Relaxed structures from a DFT study of V on Ir's site at the 1/2⟨110⟩ edge dislocation in Ir (Fm-3m)

They can include metastable forms and reference structures, such as a clean host or a free molecule. Learned potentials proposed many of the starting structures, and made any amorphous part.

The defect in the dipole's cell (Ir743V), relaxed in PBEsol with the first 504 atoms held:
744
Lattice="42.242 0 0 0.0701 26.5451 2.3458 0 0 9.383" pbc="T T T"
Ir 19.674 1.133 0.743
Ir 2.668 1.22 0.73
Ir 16.853 1.278 0.72
Ir 5.489 1.352 0.706
Ir 8.315 1.439 0.677
Ir 11.181 1.449 0.669
Ir 14.026 1.4 0.69
Ir 28.224 7.383 0.734
Ir 30.926 7.353 0.733
Ir 33.63 7.372 0.733
Ir 36.332 7.435 0.734
Ir 25.526 7.457 0.736
Ir 39.026 7.532 0.736
Ir 22.84 7.565 0.741
Ir 41.702 7.654 0.747
Ir 33.708 0.748 0.805
Ir 36.507 0.834 0.788
Ir 39.303 0.955 0.769
Ir 42.103 1.085 0.75
Ir 20.177 7.7 0.76
Ir 2.107 7.796 0.775
Ir 17.555 7.863 0.803
Ir 4.707 7.96 0.83
Ir 7.276 8.044 0.896
Ir 9.841 8.022 0.949
Ir 12.414 8.031 0.931
Ir 14.977 8.009 0.867
Ir 6.8 3.602 1.431
Ir 9.733 3.622 1.377
Ir 12.665 3.618 1.392
Ir 26.747 3.003 1.547
Ir 23.969 3.109 1.533
Ir 37.836 3.08 1.538
Ir 21.181 3.238 1.515
Ir 40.616 3.198 1.523
Ir 1.162 3.329 1.503
Ir 18.383 3.382 1.49
Ir 3.962 3.468 1.474
Ir 15.565 3.534 1.456
Ir 34.949 9.616 1.505
Ir 37.622 9.698 1.511
Ir 40.283 9.813 1.522
Ir 0.686 9.95 1.541
Ir 40.096 16.521 1.542
Ir 29.52 2.937 1.554
Ir 32.292 2.931 1.555
Ir 35.063 2.984 1.55
Ir 18.97 10.005 1.554
Ir 3.313 10.1 1.57
Ir 5.931 10.223 1.606
Ir 13.737 10.248 1.623
Ir 16.351 10.158 1.589
Ir 8.541 10.271 1.633
Ir 11.137 10.272 1.638
Ir 0.492 16.664 1.564
Ir 3.149 16.787 1.577
Ir 5.818 16.881 1.584
Ir 8.494 16.936 1.588
Ir 11.169 16.945 1.59
Ir 13.844 16.908 1.586
Ir 8.284 5.759 2.011
Ir 11.192 5.761 1.983
Ir 14.15 5.728 2.069
Ir 17.116 5.632 2.23
Ir 5.264 5.703 2.182
Ir 30.916 5.138 2.314
Ir 25.435 5.249 2.306
Ir 28.178 5.171 2.312
Ir 33.652 5.159 2.313
Ir 36.393 5.227 2.308
Ir 39.138 5.327 2.3
Ir 22.684 5.359 2.296
Ir 41.892 5.447 2.288
Ir 19.923 5.49 2.277
Ir 2.424 5.579 2.26
Ir 36.253 11.873 2.282
Ir 38.904 11.98 2.296
Ir 41.544 12.115 2.315
Ir 1.937 12.261 2.339
Ir 38.68 18.671 2.3
Ir 41.312 18.822 2.337
Ir 40.864 25.39 2.347
Ir 1.424 25.523 2.329
Ir 4.221 25.648 2.309
Ir 18.241 25.573 2.321
Ir 7.017 25.749 2.291
Ir 15.44 25.696 2.301
Ir 9.823 25.798 2.282
Ir 12.638 25.779 2.285
Ir 17.726 12.317 2.352
Ir 4.569 12.395 2.368
Ir 15.094 12.433 2.383
Ir 7.204 12.476 2.398
Ir 9.835 12.503 2.415
Ir 12.462 12.49 2.409
Ir 1.739 18.95 2.353
Ir 4.428 19.056 2.357
Ir 7.128 19.131 2.358
Ir 15.235 19.091 2.356
Ir 9.832 19.166 2.358
Ir 12.534 19.152 2.358
Ir 38.052 25.254 2.368
Ir 6.901 1.404 3.036
Ir 12.611 1.437 3.022
Ir 9.741 1.451 3.015
Ir 35.109 0.785 3.143
Ir 37.904 0.892 3.124
Ir 40.702 1.019 3.105
Ir 21.08 1.062 3.099
Ir 1.263 1.153 3.086
Ir 18.266 1.205 3.077
Ir 4.078 1.289 3.065
Ir 15.44 1.345 3.052
Ir 26.874 7.415 3.08
Ir 29.575 7.362 3.079
Ir 32.278 7.357 3.079
Ir 34.981 7.399 3.079
Ir 24.181 7.507 3.083
Ir 37.68 7.48 3.08
Ir 21.505 7.63 3.094
Ir 40.367 7.59 3.086
Ir 0.788 7.722 3.104
Ir 18.86 7.777 3.123
Ir 3.413 7.877 3.145
Ir 37.529 14.145 3.074
Ir 40.161 14.284 3.102
Ir 0.554 14.429 3.126
Ir 3.196 14.561 3.144
Ir 16.465 14.604 3.149
Ir 0.226 21.094 3.146
Ir 2.979 21.211 3.135
Ir 5.723 21.307 3.128
Ir 13.938 21.339 3.125
Ir 8.463 21.368 3.123
Ir 11.2 21.38 3.123
Ir 16.264 7.949 3.179
Ir 5.994 8.019 3.209
Ir 13.695 8.034 3.247
Ir 5.849 14.661 3.157
Ir 8.505 14.715 3.168
Ir 11.159 14.723 3.171
Ir 13.813 14.687 3.163
Ir 39.701 20.963 3.17
Ir 8.557 8.041 3.273
Ir 11.129 8.018 3.297
Ir 8.262 3.624 3.741
Ir 11.193 3.619 3.722
Ir 19.783 3.308 3.849
Ir 2.56 3.398 3.836
Ir 5.374 3.54 3.803
Ir 16.979 3.456 3.82
Ir 14.134 3.597 3.773
Ir 33.611 9.59 3.849
Ir 30.906 2.926 3.9
Ir 28.134 2.964 3.897
Ir 33.677 2.951 3.899
Ir 36.449 3.028 3.89
Ir 25.36 3.052 3.886
Ir 39.225 3.137 3.877
Ir 22.576 3.172 3.871
Ir 42.009 3.262 3.859
Ir 36.286 9.652 3.853
Ir 38.954 9.752 3.861
Ir 20.285 9.927 3.886
Ir 41.608 9.879 3.876
Ir 2.001 10.024 3.9
Ir 17.659 10.085 3.916
Ir 4.623 10.17 3.934
Ir 38.783 16.446 3.872
Ir 41.413 16.594 3.9
Ir 1.818 16.728 3.917
Ir 4.482 16.838 3.927
Ir 7.156 16.914 3.933
Ir 9.832 16.946 3.935
Ir 12.507 16.933 3.934
Ir 15.18 16.873 3.929
Ir 40.962 23.214 3.93
Ir 1.507 23.342 3.911
Ir 4.286 23.459 3.897
Ir 7.058 23.548 3.886
Ir 15.374 23.501 3.892
Ir 9.83 23.593 3.882
Ir 12.601 23.575 3.884
Ir 15.043 10.213 3.953
Ir 7.238 10.257 3.968
Ir 9.84 10.274 3.984
Ir 12.435 10.265 3.979
Ir 38.165 23.075 3.957
Ir 9.744 5.763 4.33
Ir 6.777 5.737 4.43
Ir 12.648 5.752 4.35
Ir 15.676 5.691 4.517
Ir 24.061 5.301 4.647
Ir 37.765 5.274 4.65
Ir 21.305 5.423 4.634
Ir 40.514 5.385 4.641
Ir 1.031 5.513 4.623
Ir 3.833 5.646 4.58
Ir 18.526 5.561 4.604
Ir 37.58 11.921 4.634
Ir 5.619 25.703 4.646
Ir 14.04 25.745 4.637
Ir 8.418 25.781 4.63
Ir 11.232 25.798 4.628
Ir 29.547 5.148 4.66
Ir 32.284 5.142 4.66
Ir 26.807 5.205 4.655
Ir 35.022 5.188 4.657
Ir 40.225 12.045 4.651
Ir 0.62 12.187 4.672
Ir 3.253 12.332 4.699
Ir 5.886 12.443 4.729
Ir 16.41 12.382 4.713
Ir 13.778 12.468 4.744
Ir 39.99 18.75 4.668
Ir 0.401 18.888 4.692
Ir 3.081 19.006 4.701
Ir 5.777 19.098 4.703
Ir 13.885 19.127 4.703
Ir 8.48 19.154 4.704
Ir 11.183 19.165 4.704
Ir 36.641 25.188 4.726
Ir 39.46 25.323 4.703
Ir 42.266 25.457 4.684
Ir 2.823 25.587 4.665
Ir 16.84 25.638 4.656
Ir 8.52 12.495 4.755
Ir 11.148 12.501 4.761
Ir 19.675 1.132 5.434
Ir 42.103 1.085 5.442
Ir 2.668 1.22 5.422
Ir 16.853 1.279 5.411
Ir 5.489 1.353 5.398
Ir 8.315 1.439 5.369
Ir 11.181 1.449 5.36
Ir 14.027 1.4 5.381
Ir 28.224 7.383 5.425
Ir 30.926 7.353 5.424
Ir 33.63 7.372 5.425
Ir 36.332 7.435 5.425
Ir 25.526 7.457 5.427
Ir 39.026 7.532 5.428
Ir 22.84 7.565 5.433
Ir 41.702 7.653 5.439
Ir 38.845 14.211 5.434
Ir 33.708 0.748 5.496
Ir 36.507 0.834 5.479
Ir 39.303 0.955 5.46
Ir 20.177 7.7 5.451
Ir 2.107 7.796 5.467
Ir 17.555 7.863 5.494
Ir 4.706 7.96 5.521
Ir 41.478 14.357 5.46
Ir 1.874 14.498 5.481
Ir 4.521 14.617 5.497
Ir 7.177 14.694 5.509
Ir 9.832 14.725 5.517
Ir 12.485 14.711 5.514
Ir 15.139 14.652 5.502
Ir 38.296 20.897 5.538
Ir 41.089 21.03 5.501
Ir 1.604 21.155 5.486
Ir 4.352 21.263 5.477
Ir 7.094 21.343 5.471
Ir 15.309 21.3 5.474
Ir 9.832 21.38 5.468
Ir 12.568 21.366 5.469
Ir 7.276 8.044 5.588
Ir 9.841 8.022 5.641
Ir 12.414 8.031 5.622
Ir 14.977 8.009 5.559
Ir 15.564 3.534 6.148
Ir 6.8 3.602 6.122
Ir 9.733 3.622 6.068
Ir 12.665 3.618 6.084
Ir 29.52 2.937 6.245
Ir 32.292 2.931 6.246
Ir 26.747 3.003 6.238
Ir 35.063 2.984 6.241
Ir 23.969 3.109 6.225
Ir 37.836 3.08 6.229
Ir 21.181 3.238 6.207
Ir 40.616 3.198 6.214
Ir 1.162 3.329 6.194
Ir 18.384 3.381 6.181
Ir 3.962 3.468 6.166
Ir 34.949 9.616 6.197
Ir 37.622 9.698 6.203
Ir 40.283 9.813 6.213
Ir 0.686 9.95 6.232
Ir 18.97 10.005 6.245
Ir 40.096 16.521 6.234
Ir 2.897 23.403 6.249
Ir 16.763 23.449 6.244
Ir 5.673 23.508 6.236
Ir 13.988 23.544 6.232
Ir 8.444 23.577 6.229
Ir 11.215 23.592 6.228
Ir 3.313 10.1 6.262
Ir 5.931 10.223 6.298
Ir 13.737 10.248 6.314
Ir 16.351 10.158 6.28
Ir 8.541 10.271 6.324
Ir 11.137 10.272 6.33
Ir 0.492 16.664 6.256
Ir 3.149 16.787 6.269
Ir 5.818 16.881 6.276
Ir 8.494 16.936 6.28
Ir 11.169 16.945 6.281
Ir 13.844 16.908 6.277
Ir 39.565 23.145 6.288
Ir 0.115 23.28 6.266
Ir 8.284 5.759 6.702
Ir 11.192 5.761 6.675
Ir 14.15 5.728 6.76
Ir 17.116 5.632 6.922
Ir 5.264 5.703 6.873
Ir 30.916 5.138 7.006
Ir 25.435 5.249 6.998
Ir 28.178 5.17 7.004
Ir 33.652 5.159 7.005
Ir 36.393 5.227 7
Ir 39.138 5.327 6.992
Ir 22.684 5.359 6.987
Ir 41.892 5.447 6.98
Ir 19.923 5.49 6.968
Ir 2.424 5.579 6.952
Ir 36.253 11.873 6.973
Ir 38.904 11.98 6.988
Ir 41.544 12.115 7.006
Ir 1.936 12.261 7.031
Ir 17.726 12.317 7.043
Ir 38.68 18.671 6.992
Ir 41.312 18.822 7.029
Ir 1.739 18.95 7.044
Ir 4.428 19.056 7.048
Ir 7.128 19.131 7.049
Ir 15.235 19.091 7.048
Ir 9.832 19.166 7.05
Ir 12.534 19.152 7.049
Ir 40.864 25.39 7.039
Ir 1.424 25.523 7.02
Ir 4.221 25.648 7.001
Ir 18.241 25.573 7.013
Ir 7.017 25.749 6.983
Ir 15.441 25.696 6.992
Ir 9.823 25.798 6.973
Ir 12.638 25.779 6.977
Ir 4.569 12.395 7.059
Ir 15.094 12.433 7.075
Ir 7.204 12.476 7.089
Ir 9.835 12.503 7.106
Ir 12.462 12.49 7.101
Ir 38.052 25.254 7.06
Ir 15.44 1.345 7.743
Ir 6.901 1.405 7.728
Ir 12.611 1.437 7.714
Ir 9.741 1.451 7.706
Ir 35.109 0.785 7.834
Ir 37.904 0.892 7.816
Ir 40.702 1.019 7.797
Ir 21.08 1.062 7.791
Ir 1.264 1.153 7.778
Ir 18.266 1.205 7.769
Ir 4.078 1.289 7.756
Ir 26.874 7.415 7.772
Ir 29.575 7.362 7.77
Ir 32.278 7.357 7.77
Ir 34.981 7.399 7.771
Ir 24.181 7.507 7.775
Ir 37.68 7.48 7.772
Ir 21.505 7.63 7.786
Ir 40.367 7.59 7.777
Ir 0.788 7.722 7.796
Ir 18.86 7.777 7.815
Ir 3.413 7.877 7.837
Ir 37.529 14.145 7.766
Ir 40.161 14.284 7.794
Ir 0.554 14.429 7.817
Ir 3.196 14.561 7.835
Ir 16.465 14.604 7.841
Ir 5.849 14.661 7.849
Ir 0.226 21.094 7.838
Ir 2.979 21.211 7.827
Ir 5.723 21.307 7.819
Ir 13.938 21.339 7.817
Ir 8.463 21.368 7.815
Ir 11.2 21.38 7.814
Ir 16.264 7.949 7.87
Ir 5.994 8.019 7.9
Ir 13.695 8.034 7.938
Ir 8.505 14.715 7.86
Ir 11.159 14.723 7.863
Ir 13.813 14.687 7.855
Ir 39.701 20.963 7.862
Ir 8.558 8.041 7.964
Ir 11.129 8.018 7.988
Ir 8.262 3.625 8.433
Ir 11.194 3.619 8.413
Ir 19.783 3.308 8.541
Ir 2.56 3.398 8.527
Ir 5.374 3.54 8.494
Ir 16.979 3.456 8.511
Ir 14.134 3.597 8.465
Ir 33.611 9.59 8.54
Ir 36.286 9.652 8.545
Ir 30.906 2.926 8.592
Ir 28.134 2.964 8.589
Ir 33.677 2.951 8.591
Ir 36.449 3.028 8.582
Ir 25.359 3.052 8.578
Ir 39.225 3.137 8.568
Ir 22.576 3.172 8.562
Ir 42.009 3.262 8.551
Ir 38.954 9.752 8.553
Ir 20.285 9.927 8.577
Ir 41.608 9.879 8.567
Ir 2.001 10.024 8.591
Ir 17.659 10.085 8.608
Ir 4.623 10.17 8.625
Ir 15.043 10.213 8.644
Ir 38.783 16.446 8.564
Ir 41.413 16.594 8.592
Ir 1.818 16.728 8.609
Ir 4.482 16.838 8.619
Ir 7.156 16.914 8.624
Ir 9.832 16.946 8.627
Ir 12.507 16.933 8.625
Ir 15.18 16.873 8.62
Ir 38.165 23.075 8.649
Ir 40.962 23.214 8.622
Ir 1.507 23.342 8.603
Ir 4.286 23.459 8.588
Ir 7.058 23.548 8.577
Ir 15.374 23.501 8.583
Ir 9.83 23.593 8.574
Ir 12.601 23.575 8.575
Ir 7.238 10.257 8.659
Ir 9.84 10.274 8.675
Ir 12.435 10.265 8.671
Ir 9.744 5.764 9.022
Ir 12.648 5.752 9.041
Ir 6.776 5.737 9.122
Ir 15.676 5.691 9.209
Ir 26.807 5.205 9.347
Ir 35.022 5.188 9.348
Ir 24.061 5.301 9.339
Ir 37.765 5.274 9.342
Ir 21.305 5.423 9.326
Ir 40.515 5.385 9.332
Ir 1.031 5.513 9.315
Ir 3.833 5.646 9.271
Ir 18.526 5.561 9.295
Ir 37.58 11.921 9.326
Ir 40.225 12.045 9.342
Ir 16.84 25.638 9.348
Ir 5.619 25.703 9.337
Ir 14.04 25.745 9.329
Ir 8.418 25.781 9.322
Ir 11.232 25.798 9.319
Ir 29.547 5.148 9.351
Ir 32.284 5.142 9.352
Ir 0.62 12.187 9.363
Ir 3.253 12.332 9.39
Ir 5.886 12.443 9.421
Ir 16.41 12.382 9.404
Ir 8.52 12.495 9.446
Ir 13.777 12.468 9.436
Ir 39.99 18.75 9.36
Ir 0.401 18.888 9.384
Ir 3.081 19.006 9.393
Ir 5.777 19.098 9.395
Ir 13.885 19.127 9.395
Ir 8.48 19.154 9.395
Ir 11.183 19.165 9.395
Ir 36.641 25.188 9.417
Ir 39.46 25.323 9.395
Ir 42.266 25.457 9.375
Ir 2.823 25.587 9.356
Ir 11.148 12.501 9.452
Ir 38.845 14.211 10.126
Ir 41.478 14.357 10.152
Ir 1.874 14.498 10.172
Ir 4.521 14.617 10.188
Ir 7.177 14.694 10.201
Ir 9.832 14.725 10.209
Ir 12.485 14.711 10.206
Ir 15.139 14.652 10.194
Ir 38.296 20.897 10.23
Ir 41.089 21.03 10.192
Ir 1.604 21.155 10.178
Ir 4.352 21.263 10.168
Ir 7.094 21.343 10.162
Ir 15.309 21.3 10.166
Ir 9.832 21.38 10.16
Ir 12.568 21.366 10.161
Ir 2.897 23.403 10.941
Ir 16.763 23.449 10.936
Ir 5.673 23.508 10.928
Ir 13.988 23.544 10.924
Ir 8.444 23.577 10.92
Ir 11.215 23.592 10.92
Ir 39.565 23.145 10.979
Ir 0.115 23.28 10.957
Ir 30.898 0.721 0.811
Ir 28.086 0.76 0.805
Ir 25.286 0.859 0.786
Ir 22.489 0.986 0.763
Ir 27.047 16.329 1.446
Ir 29.644 16.268 1.446
Ir 32.242 16.257 1.444
Ir 26.925 9.634 1.504
Ir 29.598 9.581 1.5
Ir 32.273 9.578 1.5
Ir 24.257 9.725 1.513
Ir 21.604 9.853 1.529
Ir 34.852 16.275 1.47
Ir 24.433 16.403 1.511
Ir 37.47 16.373 1.508
Ir 21.812 16.567 1.543
Ir 19.172 16.71 1.567
Ir 16.514 16.827 1.579
Ir 28.361 18.508 2.121
Ir 30.944 18.516 2.121
Ir 25.808 18.526 2.246
Ir 33.523 18.479 2.166
Ir 36.092 18.518 2.238
Ir 28.289 11.824 2.268
Ir 30.941 11.799 2.262
Ir 33.596 11.813 2.269
Ir 25.635 11.896 2.282
Ir 22.989 12.015 2.299
Ir 20.355 12.163 2.322
Ir 23.233 18.71 2.307
Ir 20.595 18.866 2.342
Ir 21.051 25.432 2.342
Ir 17.924 18.994 2.353
Ir 26.697 25.148 2.395
Ir 29.531 25.08 2.421
Ir 32.402 25.076 2.423
Ir 35.231 25.132 2.395
Ir 23.875 25.279 2.363
Ir 29.63 14.034 3.019
Ir 32.258 14.024 3.019
Ir 34.892 14.055 3.041
Ir 26.686 0.804 3.142
Ir 23.888 0.921 3.121
Ir 27.001 14.06 3.053
Ir 24.371 14.178 3.075
Ir 21.74 14.327 3.106
Ir 19.108 14.479 3.131
Ir 19.437 21.14 3.145
Ir 16.684 21.255 3.133
Ir 29.491 0.735 3.155
Ir 32.306 0.727 3.156
Ir 36.877 20.834 3.233
Ir 25.042 20.854 3.232
Ir 22.21 21.002 3.172
Ir 28.042 20.776 3.411
Ir 33.87 20.768 3.407
Ir 30.96 20.761 3.455
Ir 28.261 9.602 3.848
Ir 30.935 9.575 3.845
Ir 25.742 16.337 3.837
Ir 28.348 16.275 3.798
Ir 30.947 16.257 3.789
Ir 33.547 16.256 3.802
Ir 36.162 16.313 3.834
Ir 25.59 9.674 3.854
Ir 22.929 9.786 3.865
Ir 23.123 16.484 3.875
Ir 20.494 16.64 3.904
Ir 17.844 16.773 3.92
Ir 20.948 23.256 3.927
Ir 18.156 23.39 3.907
Ir 35.337 22.936 3.996
Ir 26.58 22.952 3.995
Ir 23.752 23.106 3.956
Ir 29.499 22.906 4.056
Ir 32.419 22.9 4.06
Ir 27.096 18.496 4.549
Ir 29.668 18.51 4.47
Ir 32.242 18.498 4.479
Ir 34.808 18.482 4.546
Ir 29.616 11.806 4.609
Ir 32.269 11.8 4.609
Ir 34.924 11.838 4.62
Ir 24.31 11.949 4.636
Ir 26.961 11.855 4.621
Ir 24.52 18.618 4.628
Ir 37.382 18.587 4.616
Ir 21.67 12.087 4.655
Ir 19.04 12.242 4.682
Ir 21.916 18.791 4.676
Ir 19.262 18.934 4.694
Ir 16.581 19.047 4.701
Ir 25.284 25.21 4.725
Ir 22.459 25.359 4.7
Ir 19.646 25.504 4.678
Ir 28.108 25.103 4.757
Ir 30.963 25.074 4.772
Ir 33.82 25.092 4.757
Ir 28.317 14.047 5.378
Ir 30.946 14.023 5.361
Ir 33.574 14.033 5.374
Ir 25.682 14.117 5.411
Ir 36.211 14.092 5.403
Ir 23.054 14.25 5.437
Ir 30.899 0.723 5.503
Ir 28.086 0.762 5.496
Ir 25.287 0.859 5.477
Ir 22.487 0.989 5.456
Ir 20.425 14.406 5.466
Ir 17.787 14.546 5.487
Ir 23.616 20.931 5.542
Ir 20.819 21.074 5.501
Ir 18.059 21.2 5.484
Ir 26.531 20.808 5.67
Ir 35.389 20.794 5.665
Ir 29.498 20.762 5.79
Ir 32.396 20.758 5.794
Ir 29.651 16.254 6.141
Ir 32.245 16.253 6.14
Ir 26.925 9.636 6.195
Ir 29.598 9.582 6.192
Ir 32.272 9.581 6.193
Ir 24.257 9.725 6.206
Ir 21.605 9.857 6.221
Ir 27.047 16.294 6.16
Ir 34.853 16.275 6.161
Ir 24.433 16.403 6.208
Ir 37.471 16.372 6.199
Ir 21.813 16.566 6.24
Ir 19.172 16.71 6.259
Ir 16.514 16.827 6.271
Ir 25.167 23.023 6.323
Ir 36.757 23.004 6.319
Ir 22.35 23.182 6.286
Ir 19.551 23.326 6.262
Ir 28.028 22.918 6.373
Ir 30.952 22.905 6.41
Ir 33.889 22.901 6.377
Ir 30.946 18.51 6.81
Ir 28.374 18.473 6.858
Ir 33.524 18.48 6.856
Ir 36.092 18.519 6.927
Ir 28.288 11.824 6.961
Ir 30.94 11.801 6.955
Ir 33.596 11.814 6.96
Ir 25.637 11.896 6.975
Ir 22.989 12.017 6.991
Ir 20.354 12.163 7.014
Ir 25.832 18.528 6.961
Ir 23.242 18.714 7
Ir 20.598 18.866 7.03
Ir 17.926 18.994 7.044
Ir 21.052 25.432 7.034
Ir 26.695 25.148 7.088
Ir 29.529 25.082 7.114
Ir 32.398 25.073 7.112
Ir 35.231 25.132 7.087
Ir 23.872 25.283 7.057
Ir 29.636 14.019 7.711
Ir 32.259 14.026 7.712
Ir 27.002 14.084 7.738
Ir 34.893 14.056 7.732
Ir 29.49 0.734 7.847
Ir 32.306 0.728 7.847
Ir 26.686 0.804 7.833
Ir 23.889 0.92 7.812
Ir 24.362 14.158 7.764
Ir 21.739 14.329 7.799
Ir 19.107 14.478 7.822
Ir 19.439 21.139 7.837
Ir 16.684 21.255 7.824
Ir 36.881 20.834 7.923
Ir 25.045 20.853 7.928
Ir 22.21 21.001 7.862
Ir 28.08 20.744 8.116
Ir 30.947 20.76 8.145
Ir 33.867 20.769 8.099
Ir 28.261 9.603 8.539
Ir 30.935 9.575 8.537
Ir 25.59 9.675 8.546
Ir 28.335 16.302 8.499
Ir 30.939 16.262 8.481
Ir 33.545 16.255 8.493
Ir 36.16 16.315 8.525
Ir 25.75 16.354 8.535
Ir 22.929 9.786 8.558
Ir 23.128 16.488 8.567
Ir 20.495 16.64 8.595
Ir 17.846 16.773 8.611
Ir 23.756 23.102 8.649
Ir 20.949 23.256 8.62
Ir 18.157 23.39 8.599
Ir 26.598 22.937 8.692
Ir 32.412 22.901 8.747
Ir 35.339 22.935 8.687
Ir 29.501 22.914 8.755
V 27.085 18.502 9.23
Ir 29.613 18.528 9.169
Ir 32.234 18.498 9.173
Ir 34.798 18.483 9.235
Ir 29.614 11.806 9.302
Ir 32.268 11.801 9.301
Ir 34.924 11.838 9.312
Ir 26.961 11.862 9.313
Ir 24.311 11.95 9.33
Ir 21.67 12.086 9.347
Ir 24.579 18.617 9.322
Ir 37.376 18.587 9.307
Ir 19.04 12.241 9.374
Ir 21.92 18.794 9.366
Ir 19.272 18.933 9.386
Ir 16.588 19.047 9.392
Ir 28.108 25.104 9.449
Ir 33.819 25.09 9.447
Ir 25.288 25.207 9.414
Ir 22.46 25.358 9.391
Ir 19.646 25.504 9.369
Ir 30.967 25.077 9.466
Ir 30.942 14.029 10.053
Ir 33.573 14.034 10.065
Ir 25.687 14.125 10.097
Ir 28.316 14.053 10.067
Ir 36.21 14.093 10.094
Ir 23.056 14.251 10.127
Ir 20.426 14.405 10.157
Ir 17.788 14.546 10.178
Ir 23.609 20.926 10.23
Ir 20.822 21.075 10.193
Ir 18.06 21.2 10.175
Ir 26.548 20.761 10.36
Ir 35.393 20.793 10.353
Ir 29.517 20.774 10.488
Ir 32.402 20.757 10.481
Ir 25.159 23.027 11.008
Ir 36.757 23.004 11.011
Ir 22.35 23.182 10.978
Ir 19.55 23.326 10.954
Ir 28.021 22.91 11.063
Ir 30.969 22.907 11.104
Ir 33.889 22.9 11.065
